Relaxed structures from a DFT study of Yb in place of Al at the 180° domain wall on (21-30) in wurtzite AlN

They can include metastable forms and reference structures, such as a clean host or a free molecule. Learned potentials proposed many of the starting structures, and made any amorphous part.

The defect with the wall at one place (Al107N108Yb), relaxed in r2SCAN+rVV10:
216
Lattice="9.9454 0 0 0 8.2116 0 -0.0002 2.931 27.5021" pbc="T T T"
N 2.641 0.239 0.387
N 7.611 0.242 0.392
Al 4.555 0.251 0.392
Al 9.525 0.252 0.403
N 0.154 1.982 0.728
Al 2.069 1.969 0.727
N 5.124 1.983 0.724
Al 7.039 1.971 0.729
N 2.636 5.527 1.405
Al 4.556 5.529 1.413
N 7.608 5.528 1.408
Al 9.527 5.53 1.418
N 0.167 7.277 1.725
Al 2.053 7.271 1.711
N 5.139 7.277 1.72
Al 7.024 7.272 1.713
N 2.65 2.59 2.397
Al 4.54 2.588 2.391
N 7.623 2.591 2.397
Al 9.513 2.588 2.393
N 0.165 4.34 2.735
Al 2.055 4.345 2.727
N 5.137 4.34 2.733
Al 7.027 4.346 2.728
N 2.646 7.867 3.406
Al 4.541 7.868 3.411
N 7.618 7.867 3.408
Al 9.514 7.869 3.414
N 0.16 1.414 3.747
Al 2.057 1.412 3.747
N 5.132 1.414 3.746
Al 7.029 1.412 3.748
N 2.647 4.931 4.421
Al 4.542 4.93 4.424
N 7.619 4.931 4.422
Al 9.515 4.93 4.425
N 0.16 6.688 4.756
Al 2.058 6.69 4.755
N 5.132 6.689 4.756
Al 7.03 6.69 4.756
N 2.646 2 5.438
Al 4.544 1.999 5.438
N 7.619 2 5.438
Al 9.517 1.999 5.438
N 0.16 3.758 5.771
Al 2.056 3.759 5.769
N 5.133 3.758 5.773
Al 7.029 3.759 5.769
N 2.646 7.275 6.447
Al 4.543 7.277 6.446
N 7.619 7.276 6.447
Al 9.515 7.277 6.444
N 0.159 0.821 6.786
Al 2.055 0.82 6.782
N 5.132 0.822 6.788
Al 7.028 0.821 6.783
N 2.651 4.348 7.46
Al 4.541 4.343 7.467
N 7.623 4.349 7.46
Al 9.514 4.343 7.465
N 0.164 6.099 7.791
Al 2.054 6.101 7.801
N 5.136 6.099 7.796
Al 7.025 6.102 7.8
N 2.654 1.41 8.475
Al 4.539 1.416 8.484
N 7.625 1.411 8.475
Al 9.511 1.416 8.481
N 0.152 3.159 8.782
Al 2.071 3.158 8.778
N 5.122 3.161 8.788
Al 7.041 3.159 8.78
N 2.64 6.705 9.467
Al 4.554 6.719 9.465
N 7.609 6.709 9.464
Al 9.524 6.721 9.455
N 0.155 8.447 9.804
Al 2.069 8.435 9.802
N 5.125 8.448 9.81
Al 7.038 8.438 9.803
Al 0.253 3.769 10.555
N 2.168 3.758 10.557
Al 5.226 3.77 10.564
N 7.139 3.76 10.557
Al 2.743 5.487 10.895
N 4.655 5.501 10.893
Al 7.712 5.49 10.891
N 9.627 5.5 10.872
Al 0.25 9.048 11.581
N 2.171 9.045 11.579
Al 5.224 9.049 11.588
N 7.143 9.047 11.578
Al 2.755 2.579 11.883
N 4.641 2.586 11.895
Al 7.727 2.58 11.882
N 9.612 2.583 11.879
Al 0.272 6.109 12.529
N 2.161 6.109 12.563
Al 5.239 6.107 12.56
N 7.126 6.11 12.557
Al 2.754 7.863 12.902
N 4.643 7.859 12.91
Al 7.723 7.862 12.898
N 9.615 7.851 12.894
Al 0.262 3.173 13.569
N 2.159 3.173 13.581
Al 5.239 3.176 13.588
N 7.136 3.175 13.582
Al 2.75 4.931 13.917
N 4.644 4.934 13.918
Al 7.726 4.936 13.908
N 9.622 4.941 13.863
Al 0.268 8.432 14.584
N 2.162 8.444 14.6
Al 5.236 8.447 14.603
N 7.132 8.445 14.594
Al 2.749 1.996 14.931
N 4.645 1.996 14.934
Al 7.723 1.99 14.927
N 9.621 1.964 14.894
Al 0.263 5.521 15.544
N 2.167 5.516 15.618
Al 5.238 5.531 15.602
N 7.12 5.539 15.59
Al 2.745 7.28 15.962
N 4.64 7.283 15.962
Al 7.723 7.283 15.954
N 9.629 7.279 15.964
Al 0.265 2.572 16.567
N 2.169 2.592 16.63
Al 5.237 2.571 16.63
N 7.119 2.562 16.623
N 9.538 4.282 16.733
Al 7.68 4.33 16.911
Al 2.811 4.343 16.959
N 4.705 4.345 16.963
Al 5.24 7.879 17.647
N 7.126 7.883 17.638
Al 0.261 7.931 17.654
N 2.165 7.866 17.664
Al 2.743 9.634 18
N 4.638 9.631 17.999
Al 7.728 9.636 17.993
N 9.631 9.692 17.989
Yb 0.192 4.925 18.67
N 2.358 4.929 18.676
Al 5.261 4.93 18.678
N 7.216 4.928 18.676
Al 2.81 6.709 19.022
N 4.705 6.708 19.022
Al 7.683 6.753 19.032
N 9.545 6.931 19.066
Al 0.257 10.164 19.744
N 2.164 10.211 19.705
Al 5.24 10.188 19.699
N 7.126 10.175 19.698
Al 2.81 3.746 20.052
N 4.705 3.748 20.05
Al 7.682 3.716 20.09
N 9.54 3.609 20.23
N 2.17 7.271 20.714
Al 5.238 7.28 20.737
N 7.12 7.277 20.748
Al 0.266 7.307 20.757
Al 2.749 9.036 21.067
N 4.642 9.037 21.067
Al 7.729 9.031 21.076
N 9.623 9.029 21.12
N 2.168 4.333 21.736
Al 0.263 4.308 21.805
Al 5.238 4.343 21.757
N 7.12 4.344 21.769
Al 2.747 6.098 22.077
N 4.641 6.101 22.08
Al 7.725 6.098 22.084
N 9.628 6.087 22.081
Al 0.263 9.626 22.793
N 2.163 9.62 22.764
Al 5.235 9.622 22.762
N 7.133 9.625 22.765
Al 2.753 3.167 23.101
N 4.645 3.168 23.103
Al 7.727 3.169 23.112
N 9.621 3.162 23.162
Al 0.263 6.684 23.78
N 2.161 6.683 23.771
Al 5.238 6.687 23.772
N 7.137 6.685 23.777
Al 2.754 8.441 24.11
N 4.65 8.444 24.113
Al 7.725 8.443 24.113
N 9.621 8.438 24.13
Al 0.271 3.755 24.83
N 2.161 3.76 24.794
Al 5.238 3.754 24.798
N 7.127 3.76 24.8
Al 2.756 5.513 25.131
N 4.645 5.511 25.125
Al 7.726 5.512 25.136
N 9.617 5.512 25.136
Al 0.269 9.037 25.823
N 2.156 9.032 25.803
Al 5.242 9.039 25.812
N 7.128 9.034 25.806
Al 2.741 10.78 26.112
N 4.658 10.783 26.119
Al 7.712 10.782 26.118
N 9.633 10.779 26.139
Al 0.254 6.132 26.803
N 2.169 6.117 26.8
Al 5.226 6.131 26.796
N 7.14 6.119 26.802
Al 2.741 7.848 27.132
Al 7.713 7.849 27.135
N 4.654 7.86 27.137
N 9.627 7.859 27.146

The defect with the wall at one place (Al107N108Yb), relaxed in r2SCAN+rVV10:
216
Lattice="9.9454 0 0 0 8.2116 0 -0.0002 2.931 27.5021" pbc="T T T"
N 2.646 0.241 0.363
N 7.617 0.239 0.363
Al 4.559 0.252 0.37
Al 9.532 0.251 0.361
N 0.157 1.982 0.678
Al 2.072 1.972 0.697
N 5.13 1.983 0.699
Al 7.042 1.969 0.701
N 2.642 5.529 1.384
Al 4.561 5.53 1.394
N 7.614 5.527 1.385
Al 9.534 5.529 1.387
N 0.173 7.277 1.685
Al 2.058 7.273 1.687
N 5.144 7.279 1.701
Al 7.03 7.272 1.689
Al 9.513 2.591 2.334
N 2.659 2.591 2.363
Al 4.546 2.588 2.366
N 7.624 2.591 2.369
N 0.169 4.333 2.7
Al 2.062 4.343 2.703
N 5.141 4.341 2.716
Al 7.031 4.345 2.708
N 2.648 7.869 3.388
Al 4.546 7.87 3.394
N 7.625 7.866 3.387
Al 9.523 7.866 3.375
N 0.163 1.423 3.668
Al 2.059 1.418 3.713
N 5.141 1.416 3.724
Al 7.035 1.412 3.723
N 2.652 4.927 4.4
Al 4.548 4.929 4.409
N 7.622 4.926 4.406
Al 9.517 4.913 4.39
N 0.163 6.658 4.7
Al 2.062 6.684 4.733
N 5.14 6.689 4.74
Al 7.036 6.689 4.737
N 2.665 2.021 5.396
Al 4.547 2.013 5.408
N 7.617 1.997 5.424
Al 9.522 2.003 5.35
N 0.156 3.76 5.77
Al 2.061 3.765 5.76
N 5.144 3.765 5.768
Al 7.039 3.761 5.768
N 2.666 7.255 6.429
Al 4.548 7.264 6.436
N 7.615 7.286 6.436
Al 9.52 7.265 6.373
N 0.246 0.763 6.539
Al 2.105 0.811 6.717
N 5.08 0.827 6.77
Al 6.974 0.825 6.766
N 2.659 4.364 7.444
N 7.62 4.348 7.47
Al 4.545 4.361 7.453
Al 9.523 4.413 7.46
Al 2.057 6.118 7.799
N 5.147 6.113 7.805
Al 7.041 6.116 7.806
N 0.153 6.173 7.795
N 2.568 1.409 8.482
Al 4.524 1.412 8.484
N 7.428 1.411 8.482
Yb 9.594 1.407 8.476
Al 2.102 3.235 8.839
N 5.08 3.19 8.828
Al 6.975 3.191 8.828
N 0.239 3.413 8.872
Al 9.527 6.646 9.55
N 2.659 6.656 9.504
Al 4.545 6.67 9.505
N 7.62 6.692 9.511
Al 2.102 8.41 9.896
N 5.079 8.441 9.856
Al 6.975 8.439 9.858
N 0.244 8.302 10.036
Al 4.547 3.762 10.543
N 7.614 3.753 10.52
N 2.664 3.759 10.554
Al 9.519 3.789 10.563
N 0.161 5.511 10.927
Al 2.055 5.513 10.882
N 5.143 5.519 10.873
Al 7.036 5.518 10.873
N 7.616 9.026 11.542
N 2.664 9.037 11.575
Al 4.546 9.036 11.563
Al 9.522 9.001 11.611
N 0.156 2.569 11.887
Al 2.059 2.579 11.89
N 5.144 2.582 11.886
Al 7.038 2.579 11.883
N 2.651 6.106 12.571
Al 4.55 6.104 12.568
N 7.622 6.102 12.57
Al 9.521 6.108 12.6
Al 2.058 7.862 12.918
N 5.139 7.862 12.909
Al 7.031 7.86 12.907
N 0.163 7.856 12.968
N 2.648 3.167 13.583
Al 4.546 3.169 13.578
N 7.624 3.165 13.577
Al 9.521 3.166 13.586
N 0.164 4.92 13.936
Al 2.06 4.925 13.919
N 5.135 4.926 13.919
Al 7.031 4.922 13.916
Al 4.547 8.447 14.604
Al 9.514 8.448 14.636
N 2.658 8.453 14.606
N 7.624 8.453 14.6
N 0.168 1.993 14.942
Al 2.058 1.994 14.942
N 5.14 1.993 14.931
Al 7.029 1.995 14.937
N 2.657 5.516 15.613
Al 4.542 5.52 15.618
N 7.629 5.513 15.609
Al 9.515 5.519 15.628
N 0.152 7.261 15.945
Al 2.073 7.263 15.924
N 5.126 7.264 15.925
Al 7.044 7.261 15.918
N 2.644 2.601 16.608
Al 4.558 2.612 16.602
N 7.615 2.599 16.606
Al 9.53 2.614 16.609
Al 2.072 4.33 16.941
N 5.13 4.341 16.943
Al 7.044 4.329 16.939
N 0.158 4.34 16.952
Al 0.26 7.876 17.711
N 2.174 7.866 17.7
Al 5.23 7.876 17.7
N 7.144 7.864 17.695
Al 2.746 9.596 18.037
N 4.66 9.607 18.032
Al 7.716 9.593 18.036
N 9.63 9.607 18.036
Al 0.257 4.943 18.726
N 2.177 4.941 18.716
Al 5.229 4.942 18.721
N 7.148 4.939 18.713
Al 2.761 6.685 19.021
N 4.646 6.69 19.028
Al 7.732 6.684 19.019
N 9.617 6.689 19.033
Al 0.272 10.213 19.701
N 2.162 10.215 19.706
Al 5.245 10.212 19.7
N 7.135 10.214 19.705
Al 2.758 3.759 20.036
N 4.648 3.753 20.041
Al 7.73 3.758 20.035
N 9.62 3.753 20.043
Al 0.271 7.281 20.722
N 2.167 7.28 20.716
Al 5.244 7.281 20.719
N 7.139 7.28 20.715
Al 2.756 9.037 21.056
N 4.652 9.038 21.054
Al 7.728 9.036 21.055
N 9.625 9.038 21.055
Al 0.27 4.343 21.733
N 2.166 4.344 21.73
Al 5.243 4.342 21.732
N 7.138 4.343 21.729
Al 2.755 6.103 22.064
N 4.652 6.101 22.064
Al 7.727 6.103 22.063
N 9.624 6.101 22.064
Al 0.268 9.623 22.746
N 2.166 9.625 22.746
Al 5.24 9.623 22.746
N 7.138 9.624 22.746
Al 2.756 3.172 23.078
N 4.652 3.171 23.081
Al 7.729 3.171 23.077
N 9.624 3.17 23.08
Al 0.269 6.69 23.752
N 2.166 6.688 23.755
Al 5.242 6.69 23.754
N 7.138 6.688 23.755
Al 2.757 8.445 24.091
N 4.653 8.446 24.096
Al 7.73 8.444 24.09
N 9.626 8.446 24.094
Al 0.271 3.756 24.773
N 2.161 3.762 24.768
Al 5.244 3.756 24.775
N 7.133 3.761 24.768
Al 2.76 5.514 25.108
N 4.649 5.511 25.104
Al 7.731 5.513 25.109
N 9.62 5.511 25.099
Al 0.273 9.041 25.789
N 2.159 9.036 25.783
Al 5.246 9.04 25.792
N 7.131 9.034 25.783
Al 2.743 10.784 26.088
N 4.663 10.785 26.096
Al 7.714 10.782 26.086
N 9.632 10.784 26.09
Al 0.261 6.134 26.763
N 2.175 6.122 26.773
Al 5.23 6.132 26.773
N 7.145 6.118 26.776
Al 7.716 7.848 27.11
Al 2.746 7.851 27.111
N 4.66 7.861 27.118
N 9.629 7.86 27.112

The defect with the wall at one place (Al107N108Yb), relaxed in r2SCAN+rVV10:
216
Lattice="9.9454 0 0 0 8.2116 0 -0.0002 2.931 27.5021" pbc="T T T"
N 2.643 0.241 0.373
N 7.615 0.241 0.374
Al 4.557 0.252 0.379
Al 9.529 0.252 0.379
N 0.156 1.982 0.711
Al 2.07 1.97 0.714
N 5.128 1.982 0.712
Al 7.042 1.97 0.715
N 2.64 5.528 1.392
Al 4.559 5.529 1.4
N 7.612 5.528 1.393
Al 9.531 5.53 1.399
N 0.17 7.277 1.704
Al 2.056 7.272 1.697
N 5.142 7.278 1.706
Al 7.028 7.272 1.698
N 2.654 2.59 2.383
Al 4.543 2.587 2.379
N 7.626 2.59 2.384
Al 9.516 2.588 2.377
N 0.168 4.34 2.714
Al 2.059 4.346 2.712
N 5.141 4.34 2.719
Al 7.03 4.346 2.712
N 2.65 7.866 3.393
Al 4.545 7.868 3.399
N 7.622 7.866 3.394
Al 9.518 7.868 3.396
N 0.164 1.412 3.729
Al 2.061 1.411 3.733
N 5.136 1.413 3.733
Al 7.033 1.411 3.735
N 2.652 4.931 4.405
Al 4.546 4.93 4.41
N 7.623 4.932 4.406
Al 9.518 4.931 4.402
N 0.164 6.688 4.74
Al 2.062 6.689 4.742
N 5.136 6.688 4.745
Al 7.035 6.69 4.744
N 2.651 1.998 5.424
Al 4.549 1.997 5.426
N 7.623 1.998 5.426
Al 9.522 1.997 5.42
N 0.166 3.757 5.74
Al 2.061 3.758 5.751
N 5.138 3.757 5.756
Al 7.032 3.758 5.752
N 2.651 7.274 6.436
Al 4.548 7.276 6.437
N 7.623 7.274 6.437
Al 9.52 7.276 6.431
N 0.161 0.82 6.769
Al 2.057 0.819 6.768
N 5.14 0.821 6.776
Al 7.036 0.821 6.775
N 2.661 4.35 7.439
Al 4.547 4.343 7.449
N 7.626 4.347 7.443
Al 9.518 4.341 7.426
N 0.167 6.089 7.775
Al 2.057 6.097 7.787
N 5.141 6.097 7.79
Al 7.031 6.099 7.792
N 2.662 1.407 8.459
Al 4.544 1.413 8.47
N 7.629 1.413 8.475
Al 9.519 1.416 8.47
N 0.177 3.165 8.723
Al 2.089 3.158 8.758
N 5.116 3.161 8.774
Al 7.037 3.165 8.766
Al 9.531 6.703 9.444
N 2.64 6.694 9.46
Al 4.55 6.71 9.46
N 7.618 6.704 9.46
N 0.18 8.417 9.76
Al 2.087 8.43 9.785
N 5.118 8.441 9.8
Al 7.034 8.43 9.797
Al 0.246 3.778 10.483
Al 5.222 3.785 10.547
N 7.116 3.788 10.535
N 2.17 3.754 10.55
Al 2.73 5.491 10.903
N 4.642 5.507 10.904
Al 7.712 5.5 10.901
N 9.634 5.506 10.904
Al 0.246 9.033 11.515
N 9.522 2.519 11.636
Al 5.217 9.033 11.584
N 7.116 9.025 11.577
N 2.176 9.052 11.569
Al 7.679 2.566 11.82
Al 2.808 2.578 11.868
N 4.69 2.586 11.884
N 2.156 6.111 12.584
Al 5.239 6.122 12.565
N 7.118 6.13 12.561
Al 0.261 6.175 12.571
Al 2.74 7.876 12.915
N 4.628 7.867 12.924
Al 7.724 7.88 12.914
N 9.622 7.929 12.911
Yb 0.185 3.168 13.58
N 2.351 3.172 13.592
Al 5.258 3.175 13.599
N 7.214 3.171 13.593
Al 2.805 4.949 13.942
N 4.701 4.951 13.942
Al 7.679 4.995 13.954
N 9.542 5.172 13.985
Al 5.237 8.429 14.623
N 7.122 8.416 14.62
N 2.16 8.451 14.623
Al 0.255 8.407 14.666
Al 2.803 1.989 14.969
N 4.701 1.99 14.968
Al 7.678 1.96 15.008
N 9.539 1.855 15.145
N 2.167 5.513 15.633
Al 0.263 5.548 15.676
Al 5.234 5.522 15.657
N 7.117 5.52 15.668
Al 2.745 7.278 15.986
N 4.638 7.278 15.987
Al 7.726 7.273 15.997
N 9.62 7.271 16.039
Al 0.261 2.551 16.723
N 2.166 2.575 16.656
Al 5.235 2.585 16.676
N 7.118 2.586 16.689
Al 2.744 4.34 16.997
N 4.638 4.342 17
Al 7.723 4.339 17.004
N 9.626 4.33 17.001
Al 0.262 7.868 17.71
N 2.16 7.862 17.682
Al 5.234 7.864 17.68
N 7.13 7.866 17.684
Al 2.75 9.619 18.023
N 4.643 9.62 18.023
Al 7.723 9.621 18.035
N 9.619 9.615 18.08
Al 0.261 4.926 18.7
N 2.158 4.928 18.691
Al 5.236 4.929 18.692
N 7.134 4.929 18.696
Al 2.75 6.687 19.033
N 4.647 6.688 19.032
Al 7.721 6.689 19.036
N 9.618 6.682 19.047
Al 0.267 10.209 19.744
N 2.163 10.21 19.716
Al 5.234 10.208 19.714
N 7.129 10.209 19.722
Al 2.751 3.758 20.047
N 4.647 3.757 20.046
Al 7.722 3.756 20.051
N 9.619 3.757 20.056
Al 0.263 7.274 20.734
N 2.161 7.275 20.725
Al 5.236 7.275 20.724
N 7.133 7.276 20.727
Al 2.752 9.033 21.066
N 4.647 9.033 21.065
Al 7.722 9.034 21.07
N 9.619 9.03 21.083
Al 0.264 4.345 21.744
N 2.161 4.344 21.738
Al 5.237 4.343 21.738
N 7.133 4.344 21.741
Al 2.751 6.102 22.077
N 4.648 6.101 22.076
Al 7.723 6.102 22.078
N 9.62 6.1 22.083
Al 0.264 9.621 22.767
N 2.163 9.622 22.758
Al 5.236 9.621 22.757
N 7.133 9.623 22.76
Al 2.752 3.171 23.087
N 4.648 3.17 23.089
Al 7.725 3.17 23.089
N 9.621 3.17 23.093
Al 0.265 6.689 23.77
N 2.162 6.687 23.768
Al 5.238 6.689 23.765
N 7.134 6.687 23.769
Al 2.754 8.444 24.103
N 4.649 8.445 24.107
Al 7.726 8.444 24.104
N 9.621 8.444 24.113
Al 0.267 3.755 24.787
N 2.158 3.76 24.778
Al 5.24 3.755 24.784
N 7.13 3.761 24.779
Al 2.756 5.512 25.121
N 4.645 5.51 25.116
Al 7.728 5.512 25.122
N 9.617 5.51 25.119
Al 0.271 9.04 25.805
N 2.156 9.035 25.794
Al 5.243 9.04 25.802
N 7.128 9.035 25.795
Al 2.74 10.783 26.098
N 4.659 10.785 26.105
Al 7.712 10.783 26.099
N 9.632 10.785 26.107
Al 0.256 6.13 26.786
N 2.17 6.118 26.788
Al 5.228 6.13 26.785
N 7.143 6.118 26.789
Al 2.743 7.848 27.12
Al 7.714 7.848 27.121
N 4.656 7.859 27.125
N 9.628 7.859 27.126

The defect with the wall at one place (Al107N108Yb), relaxed in r2SCAN+rVV10:
216
Lattice="9.9454 0 0 0 8.2116 0 -0.0002 2.931 27.5021" pbc="T T T"
N 2.641 0.241 0.373
N 7.613 0.241 0.373
Al 4.555 0.252 0.379
Al 9.527 0.253 0.379
N 0.154 1.982 0.711
Al 2.068 1.97 0.714
N 5.126 1.983 0.711
Al 7.04 1.97 0.714
N 2.638 5.528 1.393
Al 4.556 5.53 1.4
N 7.609 5.528 1.392
Al 9.529 5.53 1.399
N 0.168 7.278 1.705
Al 2.053 7.272 1.697
N 5.14 7.278 1.706
Al 7.025 7.273 1.697
N 2.651 2.591 2.383
Al 4.54 2.588 2.377
N 7.623 2.591 2.382
Al 9.513 2.588 2.376
N 0.166 4.341 2.716
Al 2.056 4.346 2.713
N 5.138 4.341 2.719
Al 7.028 4.347 2.712
N 2.646 7.866 3.394
Al 4.542 7.868 3.398
N 7.619 7.867 3.392
Al 9.515 7.868 3.396
N 0.161 1.413 3.728
Al 2.057 1.411 3.732
N 5.133 1.414 3.731
Al 7.03 1.412 3.731
N 2.647 4.932 4.408
Al 4.542 4.932 4.409
N 7.619 4.933 4.404
Al 9.515 4.932 4.403
N 0.16 6.69 4.743
Al 2.059 6.691 4.744
N 5.133 6.691 4.745
Al 7.031 6.692 4.742
N 2.647 1.998 5.421
Al 4.544 1.998 5.421
N 7.619 2 5.421
Al 9.516 1.997 5.417
N 0.163 3.755 5.742
Al 2.058 3.756 5.757
N 5.132 3.757 5.755
Al 7.028 3.759 5.75
N 2.646 7.277 6.44
Al 4.545 7.278 6.439
N 7.619 7.279 6.436
Al 9.518 7.277 6.436
N 0.159 0.825 6.768
Al 2.054 0.825 6.769
N 5.135 0.826 6.773
Al 7.032 0.827 6.771
N 2.647 4.341 7.449
Al 4.54 4.347 7.443
N 7.619 4.346 7.437
Al 9.516 4.344 7.421
N 0.158 6.093 7.781
Al 2.054 6.095 7.785
N 5.132 6.101 7.791
Al 7.029 6.101 7.782
N 2.652 1.415 8.46
Al 4.539 1.412 8.464
N 7.625 1.419 8.467
Al 9.52 1.408 8.468
N 0.168 3.174 8.762
Al 2.058 3.169 8.809
N 5.131 3.168 8.789
Al 7.014 3.175 8.784
N 2.651 6.673 9.483
Al 4.533 6.694 9.486
N 7.628 6.695 9.473
Al 9.516 6.682 9.478
N 0.179 8.409 9.757
Al 2.091 8.428 9.777
N 5.111 8.441 9.791
Al 7.034 8.438 9.783
N 7.561 3.806 10.448
Al 9.478 3.798 10.399
N 2.663 3.762 10.483
Al 4.583 3.795 10.466
N 0.149 5.508 10.832
Al 2.072 5.489 10.824
N 5.114 5.534 10.825
Al 7.025 5.531 10.81
Al 0.258 9.027 11.514
N 2.183 9.039 11.564
Al 5.225 9.033 11.575
N 7.119 9.015 11.567
N 9.543 2.492 11.677
Al 7.663 2.549 11.848
Al 2.819 2.543 11.905
N 4.729 2.578 11.898
N 2.174 6.108 12.605
Al 5.226 6.134 12.604
N 7.132 6.137 12.585
Al 0.249 6.181 12.603
Al 2.747 7.864 12.912
N 4.629 7.874 12.924
Al 7.733 7.873 12.908
N 9.626 7.929 12.912
Yb 0.198 3.171 13.58
N 2.358 3.167 13.596
Al 5.269 3.175 13.596
N 7.213 3.175 13.597
Al 2.811 4.946 13.937
N 4.699 4.945 13.946
Al 7.684 4.996 13.949
N 9.541 5.168 13.991
N 2.165 8.45 14.621
Al 5.243 8.435 14.623
N 7.128 8.42 14.617
Al 0.26 8.409 14.667
Al 2.809 1.984 14.975
N 4.705 1.992 14.97
Al 7.685 1.96 15.009
N 9.545 1.856 15.145
N 2.171 5.509 15.633
Al 0.267 5.547 15.68
Al 5.239 5.52 15.66
N 7.12 5.518 15.667
Al 2.748 7.275 15.983
N 4.642 7.278 15.985
Al 7.729 7.272 15.993
N 9.624 7.27 16.038
Al 0.264 2.551 16.723
N 2.169 2.573 16.657
Al 5.239 2.584 16.678
N 7.122 2.586 16.689
Al 2.747 4.338 16.997
N 4.641 4.342 17.002
Al 7.725 4.34 17.004
N 9.628 4.329 17.003
Al 0.265 7.868 17.71
N 2.163 7.86 17.681
Al 5.237 7.863 17.679
N 7.133 7.865 17.683
Al 2.752 9.618 18.024
N 4.646 9.62 18.023
Al 7.726 9.621 18.034
N 9.622 9.614 18.08
Al 0.264 4.926 18.701
N 2.161 4.927 18.691
Al 5.238 4.928 18.693
N 7.137 4.929 18.697
Al 2.752 6.686 19.033
N 4.649 6.687 19.031
Al 7.723 6.688 19.035
N 9.62 6.681 19.047
Al 0.269 10.208 19.745
N 2.165 10.209 19.717
Al 5.236 10.207 19.715
N 7.131 10.209 19.722
Al 2.753 3.757 20.047
N 4.649 3.756 20.046
Al 7.723 3.756 20.051
N 9.621 3.757 20.057
Al 0.265 7.273 20.734
N 2.163 7.275 20.725
Al 5.238 7.275 20.724
N 7.134 7.276 20.727
Al 2.753 9.033 21.066
N 4.649 9.033 21.065
Al 7.724 9.034 21.07
N 9.621 9.029 21.083
Al 0.265 4.344 21.745
N 2.162 4.344 21.738
Al 5.238 4.342 21.738
N 7.134 4.344 21.74
Al 2.752 6.101 22.077
N 4.649 6.101 22.075
Al 7.724 6.101 22.078
N 9.62 6.1 22.083
Al 0.265 9.62 22.767
N 2.163 9.622 22.758
Al 5.237 9.621 22.757
N 7.134 9.622 22.76
Al 2.753 3.17 23.087
N 4.648 3.17 23.089
Al 7.725 3.17 23.089
N 9.621 3.17 23.093
Al 0.265 6.689 23.77
N 2.162 6.687 23.767
Al 5.238 6.689 23.765
N 7.135 6.687 23.768
Al 2.754 8.444 24.103
N 4.649 8.445 24.107
Al 7.726 8.444 24.104
N 9.621 8.444 24.113
Al 0.267 3.755 24.787
N 2.158 3.76 24.778
Al 5.239 3.755 24.784
N 7.13 3.76 24.779
Al 2.755 5.512 25.121
N 4.644 5.51 25.115
Al 7.727 5.512 25.122
N 9.617 5.51 25.118
Al 0.27 9.04 25.805
N 2.155 9.034 25.795
Al 5.242 9.04 25.802
N 7.127 9.035 25.795
Al 2.739 10.783 26.098
N 4.658 10.785 26.106
Al 7.711 10.783 26.099
N 9.631 10.785 26.107
Al 0.255 6.131 26.785
N 2.169 6.118 26.788
Al 5.227 6.131 26.784
N 7.141 6.118 26.788
Al 2.741 7.848 27.121
Al 7.713 7.848 27.12
N 4.654 7.86 27.125
N 9.627 7.859 27.126
